Relaxed structures from a DFT study of interstitial Cu in CuAl (C2/m)

They can include metastable forms and reference structures, such as a clean host or a free molecule. Learned potentials proposed many of the starting structures, and made any amorphous part.

A periodic cell (Al50Cu51), relaxed in r2SCAN:
101
Lattice="2.0673 10.164 5.6228 -2.0673 10.164 -5.6228 -11.975 0 -0.0005" pbc="T T T"
Al -6.605 10.17 -5.597
Cu -10.286 8.131 -4.375
Cu -4.251 10.176 -4.361
Cu -5.91 8.131 -4.261
Cu -11.897 10.168 -4.276
Cu -10.251 12.198 -4.347
Cu -5.91 12.234 -4.29
Al -8.095 8.132 -3.125
Al -2.005 6.09 -3.026
Al -2.005 10.172 -3.025
Al -8.018 12.213 -3.041
Al -2.009 14.234 -3.026
Al -3.959 8.132 -2.862
Al -10.018 6.096 -2.811
Al -10.018 10.166 -2.81
Al -3.998 12.212 -2.833
Al -10.019 14.22 -2.801
Al -6.037 5.924 -2.651
Al -6.036 10.338 -2.65
Al -12.033 8.131 -2.598
Al -12.025 12.2 -2.596
Al -6.044 14.234 -2.595
Cu -6.129 8.131 -1.651
Cu -2.131 4.062 -1.353
Cu -8.117 6.132 -1.36
Cu -8.118 10.13 -1.359
Cu -2.131 12.2 -1.353
Cu -8.132 14.223 -1.351
Cu -9.778 4.069 -1.277
Cu -3.783 6.094 -1.288
Cu -9.808 8.131 -1.289
Cu -2.13 8.131 -1.345
Cu -3.783 10.168 -1.287
Cu -9.778 12.193 -1.277
Cu -3.786 14.222 -1.276
Cu -9.775 16.259 -1.276
Cu -2.15 16.258 -1.344
Cu -11.973 0.005 -0.001
Al -10.527 2.036 0.022
Cu -5.99 2.046 -0.011
Al -1.434 2.041 -0.034
Cu -11.97 4.075 0.003
Al -7.434 4.082 -0.035
Al -4.558 4.086 -0.007
Al -10.516 6.105 0.027
Cu -5.993 6.144 0.001
Al -1.452 6.102 -0.022
Cu -0.002 8.131 0.006
Cu -5.993 10.118 0.001
Al -10.515 10.158 0.027
Al -1.451 10.16 -0.022
Cu -11.97 12.187 0.004
Al -7.434 12.18 -0.034
Al -4.558 12.177 -0.007
Al -10.527 14.226 0.022
Cu -5.99 14.216 -0.011
Al -1.435 14.222 -0.034
Cu -11.972 16.257 -0.001
Al -7.427 16.256 -0.024
Al -4.537 16.256 0.025
Al -10.546 18.295 0.04
Cu -5.982 18.295 -0.014
Al -1.452 18.295 -0.031
Al -4.401 8.131 0.105
Al -7.617 8.131 0.179
Cu -9.829 4.06 1.35
Cu -2.2 4.071 1.271
Cu -8.195 6.064 1.324
Cu -2.162 8.131 1.319
Cu -8.195 10.197 1.325
Cu -9.829 12.202 1.35
Cu -2.2 12.191 1.272
Cu -8.184 14.228 1.276
Cu -3.843 14.192 1.332
Cu -9.83 16.258 1.346
Cu -2.183 16.251 1.262
Cu -3.844 6.081 1.364
Cu -9.862 8.131 1.386
Cu -3.844 10.18 1.364
Al -5.938 6.114 2.596
Al 0.053 8.131 2.619
Al -5.937 10.148 2.597
Al 0.058 12.192 2.597
Al -5.95 14.213 2.582
Al -1.958 6.088 2.818
Al -1.958 10.174 2.818
Al -7.952 12.206 2.822
Al -1.93 14.214 2.79
Al -7.988 8.131 2.873
Al -9.977 6.086 3.042
Al -3.976 8.131 3.035
Al -9.977 10.176 3.043
Al -3.977 12.193 3.028
Al -9.957 14.226 3.027
Cu -6.063 8.131 4.279
Cu -1.727 8.131 4.337
Cu -7.708 10.167 4.347
Cu -0.083 10.168 4.28
Cu -6.065 12.203 4.272
Cu -1.719 12.204 4.347
Al -5.36 10.17 5.6

A periodic cell (Al50Cu51), relaxed in r2SCAN:
101
Lattice="2.0673 10.164 5.6228 -2.0673 10.164 -5.6228 -11.975 0 -0.0005" pbc="T T T"
Al -6.614 10.179 -5.574
Cu -10.28 8.134 -4.385
Cu -4.264 10.181 -4.361
Cu -10.251 12.209 -4.361
Cu -5.913 8.127 -4.274
Cu -11.889 10.174 -4.285
Cu -5.907 12.24 -4.287
Al -8.091 8.144 -3.118
Al -1.995 6.091 -3.044
Al -1.994 10.184 -3.048
Al -8.008 12.203 -3.027
Al -2.012 14.234 -3.021
Al -3.974 8.152 -2.863
Al -10.021 6.086 -2.825
Al -10.012 10.179 -2.826
Al -3.997 12.219 -2.823
Al -10.04 14.21 -2.79
Al -6.038 5.945 -2.651
Al -12.026 8.132 -2.636
Al -5.995 10.387 -2.551
Al -12.019 12.201 -2.604
Al -6.025 14.221 -2.583
Cu -6.147 8.169 -1.66
Cu -2.132 4.061 -1.353
Cu -8.125 6.117 -1.37
Cu -2.087 8.129 -1.396
Cu -8.109 10.135 -1.36
Cu -2.116 12.212 -1.356
Cu -9.78 4.075 -1.272
Cu -3.766 6.066 -1.32
Cu -9.849 8.13 -1.334
Cu -3.751 10.206 -1.313
Cu -9.773 12.189 -1.267
Cu -8.134 14.187 -1.33
Cu -3.782 14.212 -1.261
Cu -9.791 16.256 -1.273
Cu -2.151 16.256 -1.331
Al -4.232 8.164 -0.09
Cu 0 0.015 -0.001
Al -10.536 2.045 0.026
Al -1.438 2.044 -0.028
Cu -5.987 2.066 -0.001
Al -7.416 4.111 -0.011
Al -4.558 4.111 0.009
Cu 0 4.084 -0.001
Al -10.508 6.112 0.024
Al -1.466 6.112 -0.025
Cu -5.987 6.227 -0.001
Cu 0 8.134 -0.001
Al -10.507 10.153 0.022
Al -1.467 10.153 -0.024
Al -7.38 12.1 -0.014
Al -4.593 12.101 0.012
Cu 0 12.177 -0.001
Al -10.538 14.222 0.024
Cu -5.987 14.162 -0.001
Al -1.436 14.222 -0.026
Al -7.426 16.239 -0.025
Al -4.548 16.239 0.024
Cu 0 16.258 -0.001
Al -10.539 18.3 0.022
Cu -5.987 18.29 -0.001
Al -1.435 18.3 -0.024
Al -7.742 8.164 0.088
Cu -2.194 4.075 1.271
Cu -8.208 6.066 1.319
Cu -2.126 8.13 1.332
Cu -8.223 10.206 1.31
Cu -2.201 12.189 1.265
Cu -8.192 14.212 1.259
Cu -3.84 14.187 1.328
Cu -9.823 16.256 1.329
Cu -2.183 16.255 1.271
Cu -9.842 4.061 1.351
Cu -3.85 6.117 1.369
Cu -9.887 8.129 1.394
Cu -3.865 10.136 1.358
Cu -9.858 12.213 1.354
Cu -5.827 8.169 1.659
Al -5.979 10.387 2.549
Al -5.936 5.945 2.65
Al 0.052 8.132 2.634
Al 0.045 12.201 2.602
Al -5.949 14.222 2.582
Al -1.954 6.087 2.823
Al -1.962 10.18 2.823
Al -7.978 12.219 2.82
Al -1.934 14.21 2.788
Al -8 8.152 2.861
Al -9.979 6.091 3.043
Al -9.98 10.184 3.046
Al -3.966 12.203 3.025
Al -9.962 14.233 3.019
Al -3.884 8.145 3.117
Cu -6.062 8.127 4.272
Cu -0.085 10.174 4.283
Cu -6.067 12.241 4.285
Cu -1.694 8.134 4.383
Cu -7.711 10.181 4.359
Cu -1.723 12.209 4.358
Al -5.361 10.179 5.572

A periodic cell (Al50Cu51), relaxed in r2SCAN:
101
Lattice="2.0673 10.164 5.6228 -2.0673 10.164 -5.6228 -11.975 0 -0.0005" pbc="T T T"
Al -6.601 10.168 -5.589
Cu -2.074 10.17 -5.614
Cu -10.349 8.131 -4.424
Cu -10.256 12.194 -4.351
Cu -11.907 10.167 -4.282
Cu -4.261 10.17 -4.346
Cu -5.91 12.253 -4.299
Cu -5.956 8.131 -4.178
Al -8.22 8.131 -3.236
Al -8.037 12.228 -3.052
Al -2.001 6.084 -3.02
Al -2.001 10.178 -3.02
Al -2.005 14.245 -3.02
Al -3.954 8.131 -2.855
Al -10.038 6.094 -2.798
Al -10.038 10.168 -2.798
Al -3.974 12.228 -2.847
Al -10.024 14.221 -2.801
Al -6.029 5.828 -2.644
Al -12.028 8.132 -2.591
Al -6.029 10.435 -2.644
Al -12.023 12.205 -2.596
Al -6.043 14.232 -2.594
Al -6.32 8.132 -1.53
Cu -2.128 4.064 -1.35
Cu -8.102 6.173 -1.368
Cu -8.102 10.09 -1.368
Cu -2.128 12.199 -1.35
Cu -8.135 14.225 -1.351
Cu -9.773 4.076 -1.27
Cu -3.782 6.09 -1.292
Cu -9.784 8.132 -1.262
Cu -2.127 8.131 -1.339
Cu -3.782 10.173 -1.293
Cu -9.773 12.186 -1.27
Cu -3.787 14.223 -1.275
Cu -9.777 16.264 -1.283
Cu -2.153 16.257 -1.331
Cu -5.98 18.295 -0.054
Al -10.527 2.034 0.018
Al -1.435 2.043 -0.037
Cu -5.992 2.05 -0.014
Cu -11.967 4.077 0.003
Al -7.44 4.088 -0.037
Al -4.56 4.09 -0.015
Al -10.506 6.108 0.038
Al -1.446 6.102 -0.018
Cu -5.981 6.156 0.003
Cu -0.001 8.131 0.009
Cu -5.98 10.107 0.003
Al -10.506 10.155 0.038
Al -1.446 10.161 -0.018
Cu -11.967 12.186 0.003
Al -7.439 12.175 -0.038
Al -4.56 12.173 -0.015
Al -10.527 14.229 0.017
Cu -5.992 14.213 -0.014
Al -1.435 14.22 -0.037
Al -7.43 16.256 -0.02
Al -4.534 16.258 0.034
Cu -0.006 16.257 0.009
Al -10.565 18.295 -0.003
Al -1.464 18.295 -0.029
Al -4.332 8.132 0.138
Cu -7.653 8.131 0.338
Cu -2.197 4.075 1.268
Cu -8.208 6.032 1.318
Cu -2.138 8.132 1.345
Cu -8.207 10.231 1.318
Cu -2.197 12.188 1.268
Cu -8.189 14.232 1.272
Cu -3.842 14.174 1.324
Cu -9.839 16.26 1.341
Cu -2.193 16.256 1.277
Cu -9.834 4.053 1.352
Cu -3.84 6.072 1.37
Cu -9.883 8.131 1.397
Cu -3.84 10.191 1.37
Cu -9.834 12.21 1.352
Al -5.946 6.103 2.586
Al 0.058 8.131 2.629
Al -5.946 10.159 2.585
Al 0.062 12.182 2.603
Al -5.97 14.199 2.571
Al -1.951 6.085 2.82
Al -7.953 8.132 2.807
Al -1.951 10.177 2.82
Al -7.957 12.206 2.822
Al -1.907 14.198 2.776
Al -9.973 6.104 3.048
Al -3.98 8.132 3.027
Al -9.973 10.159 3.047
Al -3.975 12.194 3.029
Al -9.956 14.222 3.027
Cu -6.069 8.131 4.265
Cu -1.723 8.131 4.338
Cu -7.71 10.164 4.34
Cu -0.086 10.17 4.292
Cu -6.067 12.202 4.272
Cu -1.72 12.203 4.348
Al -5.362 10.17 5.603

A periodic cell (Al50Cu51), relaxed in r2SCAN:
101
Lattice="2.0673 10.164 5.6228 -2.0673 10.164 -5.6228 -11.975 0 -0.0005" pbc="T T T"
Al -6.605 10.159 -5.596
Cu -10.261 8.131 -4.368
Cu -5.928 8.131 -4.27
Cu -11.936 10.113 -4.291
Cu -4.265 10.174 -4.312
Cu -10.26 12.173 -4.343
Cu -5.926 12.2 -4.266
Al -1.705 8.132 -3.905
Al -2.005 5.796 -2.955
Al -8.025 8.131 -3.042
Al -2.006 10.467 -2.955
Al -8.019 12.178 -3.034
Al -2.006 14.245 -3.022
Al -10.087 6.154 -2.773
Al -10.088 10.108 -2.773
Al -4.077 12.232 -2.769
Al -9.996 14.213 -2.841
Al -4.114 8.131 -2.742
Al -6.059 6.084 -2.599
Al -6.059 10.179 -2.599
Al -11.997 12.264 -2.567
Al -6.045 14.233 -2.598
Cu -11.797 8.132 -2.429
Cu -8.138 6.087 -1.361
Cu -2.115 8.131 -1.401
Cu -8.138 10.175 -1.361
Cu -8.131 14.222 -1.354
Cu -9.753 16.206 -1.354
Cu -2.129 16.25 -1.357
Cu -2.145 3.996 -1.31
Cu -9.782 4.077 -1.285
Cu -3.796 6.083 -1.276
Cu -3.796 10.18 -1.276
Cu -9.782 12.185 -1.285
Cu -2.145 12.267 -1.31
Cu -3.783 14.248 -1.26
Cu -9.681 8.131 -1.188
Al -10.309 18.295 -0.35
Al -7.388 8.131 -0.076
Al -1.627 18.295 -0.081
Al -10.523 2.018 0.017
Cu -5.996 2.02 -0.003
Al -1.419 2.004 0.028
Cu 0.007 4.046 0.021
Al -7.435 4.058 -0.032
Al -4.551 4.053 0.04
Al -10.544 6.1 0.032
Cu -5.979 6.09 -0.013
Al -1.44 6.098 -0.043
Al -4.517 8.131 0.03
Cu -0.001 8.131 0.047
Al -10.544 10.162 0.032
Cu -5.979 10.173 -0.013
Al -1.44 10.165 -0.044
Al -7.435 12.204 -0.032
Al -4.551 12.209 0.04
Cu 0.007 12.216 0.021
Al -10.523 14.244 0.017
Cu -5.996 14.242 -0.003
Al -1.419 14.259 0.028
Cu -11.968 16.343 0.011
Al -7.45 16.272 -0.017
Al -4.537 16.268 0.027
Cu -5.988 18.295 -0.01
Cu -11.968 20.247 0.011
Cu -9.825 4.061 1.345
Cu -2.195 4.063 1.281
Cu -8.18 6.091 1.253
Cu -3.821 6.093 1.328
Cu -2.181 8.131 1.278
Cu -8.18 10.171 1.253
Cu -3.821 10.169 1.328
Cu -9.825 12.201 1.345
Cu -2.195 12.199 1.281
Cu -8.193 14.253 1.28
Cu -9.869 16.313 1.332
Cu -2.197 16.252 1.311
Cu -9.825 8.131 1.357
Cu -3.859 14.226 1.357
Al -5.898 6.074 2.563
Al 0.063 8.131 2.594
Al -5.898 10.189 2.563
Al 0.061 12.181 2.6
Al -5.952 14.249 2.589
Al -7.847 8.131 2.674
Al -1.956 6.09 2.808
Al -1.956 10.173 2.808
Al -7.928 12.213 2.782
Al -2.01 14.195 2.854
Al -9.939 6.127 3.021
Al -3.957 8.131 2.988
Al -9.94 10.136 3.021
Al -3.977 12.194 3.025
Al -9.929 14.162 3.055
Cu -6.006 8.131 4.207
Cu -1.763 8.131 4.299
Cu -7.686 10.221 4.268
Cu -0.062 10.176 4.266
Cu -6.064 12.204 4.269
Cu -1.716 12.178 4.363
Al -5.383 10.154 5.606

A periodic cell (Al50Cu51), relaxed in r2SCAN:
101
Lattice="2.0673 10.164 5.6228 -2.0673 10.164 -5.6228 -11.975 0 -0.0005" pbc="T T T"
Al -6.627 10.17 -5.598
Cu -4.273 10.167 -4.356
Cu -10.234 8.131 -4.318
Cu -5.922 8.131 -4.286
Cu -11.89 10.183 -4.28
Cu -10.26 12.213 -4.347
Cu -5.912 12.201 -4.276
Al -2 6.092 -3.052
Al -2 10.171 -3.052
Al -7.983 8.131 -2.981
Al -8.003 12.189 -3.029
Al -2.025 14.207 -3.041
Al -3.997 8.131 -2.877
Al -10.016 6.084 -2.821
Al -10.016 10.178 -2.821
Al -4.019 12.198 -2.832
Al -10.049 14.217 -2.788
Al -6.046 6.112 -2.595
Al -12.025 8.131 -2.614
Al -6.046 10.15 -2.595
Al -12.036 12.19 -2.601
Al -6.01 14.175 -2.571
Cu -2.148 4.06 -1.356
Cu -8.144 6.039 -1.365
Cu -2.109 8.131 -1.404
Cu -8.144 10.223 -1.364
Cu -2.148 12.202 -1.356
Cu -2.152 16.258 -1.351
Cu -9.784 4.064 -1.278
Cu -3.781 6.063 -1.332
Cu -9.858 8.131 -1.344
Cu -3.781 10.2 -1.332
Cu -9.784 12.199 -1.278
Cu -8.134 14.17 -1.317
Cu -3.792 14.229 -1.277
Cu -9.796 16.244 -1.26
Cu -7.633 8.131 -0.31
Al -4.294 8.131 -0.172
Al -10.546 2.045 0.034
Al -1.448 2.037 -0.029
Cu -5.991 2.052 0.015
Al -7.422 4.106 0.028
Al -4.539 4.083 0.024
Cu -0.005 4.081 -0.012
Al -10.504 6.104 0.007
Al -1.464 6.104 -0.032
Cu -5.966 6.155 -0.012
Cu -0.014 8.131 0.001
Cu -5.966 10.108 -0.011
Al -10.504 10.158 0.007
Al -1.464 10.159 -0.032
Al -7.422 12.157 0.028
Al -4.539 12.18 0.024
Cu -0.005 12.182 -0.012
Al -10.546 14.218 0.034
Cu -5.991 14.211 0.015
Al -1.448 14.226 -0.029
Al -7.454 16.261 -0.027
Al -4.56 16.257 0.025
Cu -0.005 16.259 -0.01
Cu -6.011 18.295 0.007
Al -1.442 18.295 -0.044
Al -10.519 18.295 0.12
Cu -9.836 4.072 1.341
Cu -2.196 4.066 1.269
Cu -8.133 6.181 1.312
Cu -9.855 8.131 1.31
Cu -2.17 8.131 1.302
Cu -8.133 10.082 1.312
Cu -9.836 12.19 1.341
Cu -2.196 12.196 1.269
Cu -8.193 14.213 1.276
Cu -3.845 14.225 1.347
Cu -9.823 16.244 1.343
Cu -2.206 16.26 1.267
Cu -3.862 6.122 1.365
Cu -3.862 10.14 1.365
Al -6.174 8.131 1.52
Al 0.062 8.131 2.603
Al 0.042 12.219 2.582
Al -5.936 14.237 2.594
Al -5.905 5.847 2.684
Al -5.905 10.415 2.684
Al -1.962 6.089 2.807
Al -1.962 10.173 2.807
Al -7.982 12.21 2.834
Al -1.952 14.228 2.791
Al -10.001 6.034 2.991
Al -10.001 10.229 2.991
Al -9.968 14.237 3.022
Al -8.263 8.131 3.05
Al -3.912 8.131 3.09
Al -3.943 12.251 3.052
Cu -6.092 8.131 4.179
Cu -0.084 10.168 4.272
Cu -1.725 12.198 4.346
Cu -6.067 12.256 4.306
Cu -1.709 8.131 4.363
Cu -7.729 10.182 4.363
Al -5.387 10.165 5.595
Cu 2.062 10.168 5.613
